Relaxed surfaces of AsRaTaO5 (Pnma)

Miller indices refer to the conventional cell with roughly a = 7.2 Å, b = 5.6 Å, c = 13.0 Å. A slab's termination, or an adsorbate's site, needn't be the most stable one. Unless it was free, the lattice is the bulk crystal's, which may come from another functional.

A (001) slab (4 As, 20 O, 4 Ra and 4 Ta atoms), relaxed in r2SCAN:
32
Lattice="5.625 0 0 0 7.2642 0 0 0 27.1546" pbc="T T F"
O 4.219 4.098 7.975
As 1.406 6.854 8.306
Ra 4.219 1.516 8.786
O 1.406 1.247 8.954
O 0.033 6.233 9.249
O 2.779 6.233 9.249
Ta 4.219 4.849 9.573
O 0.002 3.63 10.317
O 2.811 3.63 10.317
Ta 1.406 2.417 11.014
O 2.851 1.049 11.338
O 5.586 1.049 11.338
O 4.219 6.047 11.663
Ra 1.406 5.758 11.912
As 4.219 0.417 12.311
O 1.406 3.091 12.688
O 1.406 6.723 14.467
As 4.219 4.049 14.843
Ra 1.406 2.126 15.243
O 4.219 2.415 15.491
O 2.851 4.681 15.817
O 5.586 4.681 15.817
Ta 1.406 6.049 16.141
O 0.002 7.262 16.838
O 2.811 7.262 16.838
Ta 4.219 1.217 17.581
O 0.033 2.6 17.906
O 2.779 2.6 17.906
O 1.406 4.879 18.201
Ra 4.219 5.148 18.368
As 1.406 3.222 18.849
O 4.219 0.466 19.18

A (011) slab (8 As, 40 O, 8 Ra and 8 Ta atoms), relaxed in r2SCAN with the first 18 atoms held:
64
Lattice="7.2642 0 0 0 14.2108 0 0 0 26.2511" pbc="T T F"
Ta 4.87 5.926 11.566
Ta 6.026 13.032 11.566
O 4.887 0.64 12.35
O 6.009 7.746 12.35
As 3.239 1.261 12.618
As 0.393 8.366 12.618
O 6.231 5.023 12.749
O 4.665 12.129 12.749
O 3.632 5.992 13.126
O 0 13.097 13.126
O 1.033 6.961 13.502
O 2.599 14.066 13.502
As 6.872 3.618 13.634
As 4.025 10.723 13.634
O 1.255 4.239 13.901
O 2.377 11.344 13.901
Ta 2.394 6.058 14.685
Ta 1.238 13.163 14.685
O 7.223 0.573 7.92
O 3.139 0.926 8.387
As 3.694 13.412 8.413
As 7.156 6.204 8.52
O 0.331 7.952 8.489
O 3.083 9.066 8.72
O 2.081 12.972 8.914
O 1.619 5.913 9.033
Ta 1.188 0.778 9.169
Ta 2.128 7.793 9.534
O 0.69 2.534 9.556
Ra 5.266 1.996 9.693
Ra 5.606 9.29 9.792
O 6.336 6.211 10.091
O 4.583 13.226 10.063
O 3.634 7.13 10.556
O 0.004 14.141 10.591
O 4.309 4.389 10.804
O 1.182 8.516 11.017
O 6.66 11.429 10.953
O 2.546 1.094 11.061
Ra 1.691 4.184 11.189
Ra 2.083 12.107 11.283
Ra 5.715 6.983 14.969
Ra 5.323 0.695 15.063
O 6.178 3.785 15.19
O 4.814 10.573 15.235
O 3.028 7.661 15.298
O 0.677 0.49 15.447
O 3.636 4.949 15.661
O 0.002 11.96 15.695
O 0.951 5.863 16.188
O 2.704 12.878 16.16
Ra 1.974 9.799 16.459
Ra 1.634 2.883 16.558
O 4.322 2.345 16.695
Ta 5.76 11.296 16.717
Ta 4.82 4.101 17.082
O 5.251 13.177 17.218
O 5.713 6.118 17.337
O 6.715 10.024 17.531
As 3.524 12.886 17.731
As 0.062 5.677 17.838
O 3.963 11.138 17.762
O 6.771 3.952 17.864
O 3.591 4.306 18.331

A (111) slab (12 As, 60 O, 12 Ra and 12 Ta atoms), relaxed in r2SCAN with the first 34 atoms held:
96
Lattice="9.1874 0 0 3.4439 13.7871 0 0 0 28.5492" pbc="T T F"
O 1.722 0.717 12.17
O 8.038 7.611 12.17
As 2.273 5.456 12.356
O 10.6 13.327 12.405
Ra 8.383 2.317 12.527
O 7.617 4.913 12.785
Ra 10.564 9.096 12.863
O 4.284 8.4 13.075
O 10.116 6.124 13.312
O 3.575 5.771 13.529
As 5.144 2.31 13.633
Ta 8.155 6.366 13.721
O 3.8 1.197 13.982
Ta 1.84 0.756 14.158
O 11.33 11.309 14.245
O 6.184 12.443 14.179
O 0 0 14.275
O 1.301 2.478 14.304
O 6.316 6.894 14.275
O 6.447 1.345 14.37
Ta 10.792 13.031 14.391
O 8.831 12.59 14.567
Ta 4.476 7.421 14.828
As 7.487 11.478 14.916
O 9.056 8.016 15.02
O 2.516 7.663 15.237
O 8.347 5.388 15.474
Ra 2.068 4.691 15.686
O 5.015 8.874 15.764
Ra 4.248 11.47 16.022
O 2.032 0.46 16.144
As 10.359 8.331 16.193
O 4.594 6.176 16.379
O 10.909 13.07 16.379
Ra 2.197 3.495 7.967
O 1.944 6.088 8.066
As 6.071 6.856 8.201
O 4.737 2.656 8.435
O 2.58 8.915 8.376
O 1.354 1.177 8.567
O 6.975 8.356 8.697
Ra 4.747 10.177 8.803
As 7.741 4.075 8.954
O 4.561 7.032 9.117
Ta 2.277 7.376 9.253
O 7.053 5.853 9.369
O 6.282 0.199 9.83
O 9.214 3.996 9.762
Ta 5.307 1.844 9.944
O 9.655 7.849 9.903
O 5.594 12.446 9.946
Ta 1.679 0.394 10.171
O 6.704 3.254 10.209
O 3.538 1.113 10.285
O 8.863 0.322 10.536
Ta 7.941 8.526 10.459
As 11.031 12.967 10.698
O 8.476 10.181 10.896
O 5.977 8.847 11.023
O 2.629 6.757 11.2
O 3.615 10.087 11.214
Ra 5.449 6.001 11.545
Ra 7.702 12.685 11.85
O 5.398 1.938 11.95
As 4.985 9.806 12.207
As 7.978 4.02 16.505
Ra 4.923 0.765 16.643
O 7.156 11.841 16.566
O 4.034 3.299 17.134
O 9.971 6.958 17.295
Ra 7.082 7.897 17.259
O 6.633 4.648 17.414
As 1.77 0.782 17.906
O 9.232 4.407 17.856
Ta 4.669 4.811 17.87
O 3.916 13.305 18.303
O 7.158 1.314 18.412
O 2.752 5.41 18.44
O 9.156 12.556 18.418
O 8.161 9.947 18.459
Ta 10.917 13.287 18.477
O 5.447 10.995 18.584
O 2.788 11.103 18.572
O 6.522 13.661 18.562
Ta 7.378 11.622 18.709
Ta 10.195 5.832 18.837
O 7.933 6.486 19.532
As 4.13 11.749 19.487
O 5.143 4.566 19.604
Ra 7.394 3.388 19.968
O 10.244 7.43 20.084
O 11.142 12.969 20.27
Ra 9.997 10.431 20.391
O 7.62 11.631 20.494
O 9.669 5.024 20.612
As 8.862 6.649 20.984

A (101) slab (8 As, 40 O, 8 Ra and 8 Ta atoms), relaxed in r2SCAN with the first 26 atoms held:
64
Lattice="5.625 0 0 0 14.9356 0 0 0 27.8189" pbc="T T F"
Ta 4.219 8.662 11.488
Ra 1.406 2.448 11.783
Ta 4.219 0.01 12.147
O 4.219 2.295 12.179
O 4.219 13.149 12.367
O 0.038 9.639 12.502
O 2.774 9.639 12.502
As 1.406 10.773 12.604
As 4.219 3.687 13.29
Ra 1.406 7.068 13.368
O 4.219 7.485 13.447
O 0.038 0.357 13.512
O 2.774 0.357 13.512
O 2.851 3.176 14.307
O 5.587 3.176 14.307
O 1.406 10.984 14.372
Ra 4.219 11.4 14.451
As 1.406 14.782 14.529
As 4.219 7.696 15.215
O 2.851 8.829 15.317
O 5.587 8.829 15.317
O 1.406 5.32 15.451
O 1.406 1.238 15.64
Ta 1.406 3.523 15.672
Ra 4.219 1.085 16.036
Ta 1.406 9.807 16.331
As 1.406 12.953 7.397
Ra 4.219 7.616 8.173
O 0.156 14.061 8.16
O 2.656 14.061 8.16
O 1.406 7.166 8.326
O 1.406 11.738 8.594
O 1.406 1.856 9.004
O 2.934 5.092 9.125
O 5.503 5.092 9.125
As 4.219 4.007 9.191
Ta 1.406 0.124 9.359
Ra 4.219 12.349 9.65
Ta 1.406 6.32 10.027
O 4.219 9.656 9.974
O 2.815 0.05 10.749
O 5.622 0.05 10.749
O 2.846 7.406 10.806
O 5.591 7.406 10.806
O 1.406 5.077 11.456
O 4.219 13.392 16.363
O 0.034 11.062 17.013
O 2.779 11.062 17.013
O 0.003 3.483 17.07
O 2.81 3.483 17.07
O 1.406 8.813 17.845
Ta 4.219 12.149 17.792
Ra 1.406 6.119 18.168
Ta 4.219 3.409 18.46
As 1.406 14.462 18.628
O 0.122 13.377 18.694
O 2.691 13.377 18.694
O 4.219 1.677 18.815
O 4.219 6.73 19.225
O 4.219 11.302 19.493
Ra 1.406 10.853 19.645
O 2.969 4.407 19.659
O 5.469 4.407 19.659
As 4.219 5.515 20.422

A (111) slab (12 As, 60 O, 12 Ra and 12 Ta atoms), relaxed in r2SCAN with the first 34 atoms held:
96
Lattice="9.1874 0 0 3.4439 13.7871 0 0 0 28.3119" pbc="T T F"
O 4.284 8.4 11.932
O 10.116 6.124 12.17
O 3.575 5.771 12.386
As 5.144 2.31 12.49
Ta 8.155 6.366 12.578
O 3.8 1.197 12.84
Ta 1.84 0.756 13.016
O 6.184 12.443 13.037
O 0 0 13.132
O 6.316 6.894 13.132
O 11.33 11.309 13.102
O 6.447 1.345 13.227
O 1.301 2.478 13.162
Ta 10.792 13.031 13.248
O 8.831 12.59 13.424
Ta 4.476 7.421 13.686
As 7.487 11.478 13.773
O 9.056 8.016 13.878
O 2.516 7.663 14.094
O 8.347 5.388 14.332
Ra 2.068 4.691 14.543
O 5.015 8.874 14.621
Ra 4.248 11.47 14.879
O 2.032 0.46 15.002
As 10.359 8.331 15.05
O 4.594 6.176 15.237
O 10.909 13.07 15.237
As 8.016 4.022 15.423
O 7.156 11.892 15.472
Ra 4.94 0.882 15.595
O 4.173 3.479 15.852
Ra 7.12 7.661 15.93
O 10.028 6.965 16.142
O 6.672 4.69 16.379
O 1.05 1.438 7.183
O 3.316 7.29 7.304
As 9.775 3.042 7.472
O 5.692 3.031 7.97
O 7.567 7.072 8.013
Ra 5.45 5.772 8.303
O 9.534 13.768 8.688
O 3.328 1.269 8.78
Ta 2.523 7.926 8.771
O 5.197 12.716 8.83
Ta 5.144 1.612 8.915
O 9.909 8.375 8.877
Ta 1.411 0.625 9.11
O 9.943 3.045 9.138
O 7.744 10.102 9.226
Ta 7.909 8.287 9.345
O 8.625 0.579 9.358
As 10.99 12.961 9.523
O 3.491 9.327 9.618
O 5.876 8.059 9.794
O 2.718 6.525 9.975
Ra 7.354 12.295 10.489
O 5.491 1.972 10.703
As 5.024 9.313 10.655
O 1.728 0.697 10.987
O 10.444 13.211 11.148
O 8.287 7.81 11.16
As 2.307 5.328 11.336
Ra 8.418 2.573 11.503
O 7.645 5.033 11.473
Ra 10.631 9.105 11.892
As 1.361 1.209 16.527
O 9.279 4.327 16.58
Ta 4.657 4.951 16.805
O 3.907 13.57 17.061
O 2.847 10.888 17.184
O 2.865 5.441 17.346
O 9.284 12.297 17.265
O 7.102 1.097 17.404
O 5.572 10.988 17.399
Ta 11.063 13.135 17.38
O 8.246 9.635 17.471
Ta 7.567 11.309 17.457
O 2.796 0.95 17.569
As 4.161 9.854 17.868
Ta 10.137 6.049 18.013
O 5.449 6.298 18.171
O 8.178 6.337 18.311
O 4.76 3.543 18.422
Ra 7.795 3.424 18.84
As 4.141 1.918 18.926
O 10.812 7.39 19.041
O 10.206 4.668 19.238
O 7.44 11.787 19.21
O 11.383 12.798 19.163
Ra 10.333 10.133 19.297
As 6.727 6.713 19.395
O 3.944 10.238 19.534
Ra 4.93 12.734 19.545
O 3.101 2.37 20.152
Ra 3.48 5.162 20.171
O 6.55 5.304 20.349

A (100) slab (8 As, 40 O, 8 Ra and 8 Ta atoms), relaxed in r2SCAN with the first 26 atoms held:
64
Lattice="5.625 0 0 0 13.0501 0 0 0 30.4483" pbc="T T F"
O 2.851 5.487 12.625
O 5.587 5.487 12.625
O 1.406 7.828 12.847
Ta 4.219 12.372 12.83
Ra 4.219 8.155 13.118
Ra 1.406 1.63 13.698
O 4.219 1.303 13.969
Ta 1.406 5.847 13.986
O 0.038 12.012 14.191
O 2.774 12.012 14.191
O 1.406 4.17 14.668
As 1.406 11.071 14.832
O 0 6.525 15.224
O 2.812 6.525 15.224
As 4.219 1.979 15.617
O 4.219 8.88 15.781
O 2.851 1.039 16.257
O 5.587 1.039 16.257
Ta 4.219 7.203 16.462
O 1.406 11.747 16.479
Ra 4.219 11.421 16.751
Ra 1.406 4.896 17.33
Ta 1.406 0.678 17.618
O 4.219 5.222 17.601
O 0.038 7.564 17.823
O 2.774 7.564 17.823
O 4.209 6.471 8.258
O 4.219 9.453 8.412
As 4.22 2.844 9.065
Ra 4.219 12.045 9.211
O 1.408 12.559 9.244
O 2.918 1.758 9.286
O 5.518 1.754 9.287
Ta 4.219 7.898 9.299
Ra 1.409 4.92 10.147
Ta 1.406 0.903 10.482
O 0.104 7.74 10.511
O 2.713 7.747 10.517
O 4.219 4.178 10.683
O 1.406 2.662 11.327
As 1.405 8.693 11.313
O 5.602 0.149 11.658
O 2.837 0.151 11.657
O 4.218 10.726 12.036
As 4.219 4.28 12.468
As 1.407 8.77 17.98
O 1.406 2.324 18.412
O 0.025 12.9 18.791
O 2.789 12.901 18.791
As 4.217 4.357 19.135
O 4.218 10.388 19.122
O 1.407 8.872 19.765
O 2.917 5.311 19.937
O 5.526 5.304 19.931
Ta 4.219 12.147 19.967
Ra 4.221 8.13 20.301
Ta 1.406 5.152 21.15
O 4.221 0.491 21.205
Ra 1.406 1.005 21.237
O 0.105 11.292 21.162
O 2.705 11.296 21.161
As 1.407 10.206 21.384
O 1.407 3.597 22.036
O 1.397 6.579 22.19

A (211) slab (16 As, 80 O, 16 Ra and 16 Ta atoms), relaxed in r2SCAN with the first 50 atoms held:
128
Lattice="13.3914 0 0 4.7255 13.4021 0 0 0 27.8176" pbc="T T F"
O 12.47 0.172 11.788
Ra 3.98 0.774 11.808
As 0.576 1.134 11.803
O 15.862 11.157 11.836
O 11.557 6.815 12.033
Ta 13.509 6.382 12.301
Ra 6.657 7.364 12.282
As 7.272 3.633 12.388
O 15.362 5.659 12.417
As 10.06 7.685 12.446
O 11.029 12.36 12.417
Ta 3.823 4.936 12.532
Ra 10.675 3.954 12.552
O 5.775 4.503 12.801
O 1.47 0.161 12.997
As 16.756 10.184 13.03
Ra 13.352 10.544 13.025
O 4.861 11.146 13.046
O 13.878 7.885 13.24
O 14.769 13.217 13.314
O 9.258 6.477 13.478
Ta 6.813 11.416 13.478
O 7.183 9.653 13.654
O 8.165 3.976 13.889
O 12.999 5.312 13.902
O 4.441 6.647 13.915
O 8.666 12.013 13.902
O 5.424 0.971 14.151
O 3.348 4.146 14.326
Ta 10.519 12.61 14.326
O 15.954 10.809 14.491
O 12.119 2.739 14.564
Ra 12.645 0.079 14.779
As 9.242 0.439 14.775
O 11.137 10.462 14.807
O 12.47 12.879 14.759
O 6.832 6.121 15.004
Ta 8.783 5.687 15.272
Ra 15.323 6.669 15.253
As 2.546 2.939 15.359
O 10.636 4.964 15.388
As 5.335 6.99 15.417
O 6.303 11.665 15.388
Ra 5.95 3.259 15.523
Ta 12.489 4.241 15.503
O 14.441 3.808 15.772
As 12.03 9.489 16.001
Ra 8.627 9.85 15.997
O 13.527 10.452 16.017
O 14.861 12.868 15.968
O 9.792 12.786 7.105
O 2.325 0.748 7.189
As 11.51 12.494 7.547
O 8.909 6.967 8.238
Ta 8.282 13.322 8.161
O 13.371 5.642 8.437
O 8.416 4.131 8.464
O 11.447 11.044 8.522
Ra 9.139 1.622 8.688
O 2.837 6.069 8.847
As 14.545 6.964 8.85
O 7.366 11.693 8.851
O 6.948 0.059 9.042
Ra 2.054 3.047 9.074
Ra 11.047 8.23 9.086
O 4.029 1.324 9.218
O 6.398 6.159 9.334
As 12.175 4.524 9.419
Ta 8.488 5.66 9.4
Ta 4.605 6.744 9.467
O 4.657 8.517 9.469
O 15.699 12.964 9.531
O 10.664 5.364 9.686
Ra 4.655 11.588 9.9
As 8.281 10.855 10.156
O 9.506 12.141 10.162
O 1.304 0.69 10.29
O 14.064 7.222 10.485
Ta 11.57 11.915 10.526
O 11.683 10.145 10.893
O 13.365 12.434 10.936
O 12.947 4.666 10.968
O 9.156 7.366 10.966
O 10.038 1.623 11.114
O 8.019 4.833 11.316
O 4.364 6.375 11.253
Ta 15.258 13.243 11.307
O 3.536 3.564 11.388
O 7.238 11.417 11.457
O 9.18 7.121 16.279
O 10.069 12.497 16.318
O 4.51 5.714 16.385
Ta 15.498 10.725 16.493
O 8.026 4.483 16.707
O 15.947 8.949 16.672
O 17.375 11.418 16.742
O 3.528 3.286 16.792
O 13.264 5.859 16.969
O 11.93 3.47 17.283
Ta 5.737 12.052 17.34
O 0.706 0.442 17.407
O 11.255 9.991 17.57
O 7.798 11.969 17.568
As 10.385 2.645 17.738
As 9.122 13.09 17.685
O 6.782 8.305 18.026
Ta 4.031 5.01 18.092
O 15.156 11.1 18.279
Ra 10.849 6.413 18.418
Ta 7.761 4.212 18.534
O 2.109 4.693 18.483
Ra 13.586 13.138 18.483
O 5.728 4.309 18.597
As 14.183 6.01 18.559
O 7.654 2.408 18.668
O 9.739 4.051 18.774
O 10.976 1.58 18.936
Ra 13.643 2.503 19.029
O 4.03 6.552 18.984
Ra 3.959 9.239 18.964
O 5.567 11.28 18.974
O 9.984 12.149 19.021
O 8.048 6.117 19.233
Ta 10.41 10.297 19.224
O 9.206 8.817 19.297
As 7.461 7.84 19.482
O 13.079 5.191 19.567
O 11.644 10.18 20.449

A (010) slab (8 As, 40 O, 8 Ra and 8 Ta atoms), relaxed in r2SCAN with the first 26 atoms held:
64
Lattice="7.2642 0 0 0 13.0501 0 0 0 27.2461" pbc="T T F"
Ta 1.238 0.678 12.217
Ra 5.158 1.63 12.217
O 0.557 2.355 12.217
O 4.189 4.17 12.217
Ra 1.526 4.896 12.217
Ta 4.87 5.847 12.217
O 6.009 7.828 12.217
As 0.393 8.504 12.217
As 4.025 11.071 12.217
O 2.377 11.747 12.217
O 0 0 13.623
O 3.632 6.525 13.623
O 1.033 7.564 13.585
O 4.665 12.012 13.585
O 2.599 1.039 13.661
O 6.231 5.487 13.661
O 4.887 1.303 15.029
As 3.239 1.979 15.029
As 6.872 4.546 15.029
O 1.255 5.222 15.029
Ta 2.394 7.203 15.029
Ra 5.738 8.155 15.029
O 3.076 8.88 15.029
O 6.708 10.695 15.029
Ra 2.106 11.421 15.029
Ta 6.026 12.372 15.029
O 3.643 6.551 8.202
O 6.616 11.649 8.356
O 0.426 6.834 8.494
O 3.869 12.808 8.555
As 3.391 1.429 9.084
As 7.161 5.179 9.092
O 2.732 8.823 9.236
Ra 5.471 8.163 9.335
Ta 2.333 6.98 9.351
Ra 1.846 11.172 9.384
O 5.175 1.63 9.471
Ta 5.738 12.75 9.467
O 1.543 4.956 9.654
O 7.235 0.049 10.693
O 2.704 1.029 10.697
O 6.271 5.518 10.691
O 4.835 11.817 10.828
O 3.647 6.592 10.899
O 1.069 7.527 10.993
O 7.249 0.067 16.347
O 2.563 1.002 16.253
O 6.061 5.292 16.418
O 0.928 7.554 16.549
O 3.662 6.574 16.553
O 4.625 12.043 16.555
O 2.089 11.481 17.592
Ta 5.158 6.225 17.779
O 5.721 8.155 17.775
Ta 1.299 0.455 17.895
Ra 5.426 1.638 17.911
Ra 1.786 4.647 17.862
O 0.9 2.297 18.01
As 0.241 7.954 18.162
As 3.735 11.704 18.154
O 7.027 6.283 18.691
O 3.206 0.309 18.752
O 4.28 5.124 18.89
O 7.253 0.026 19.044
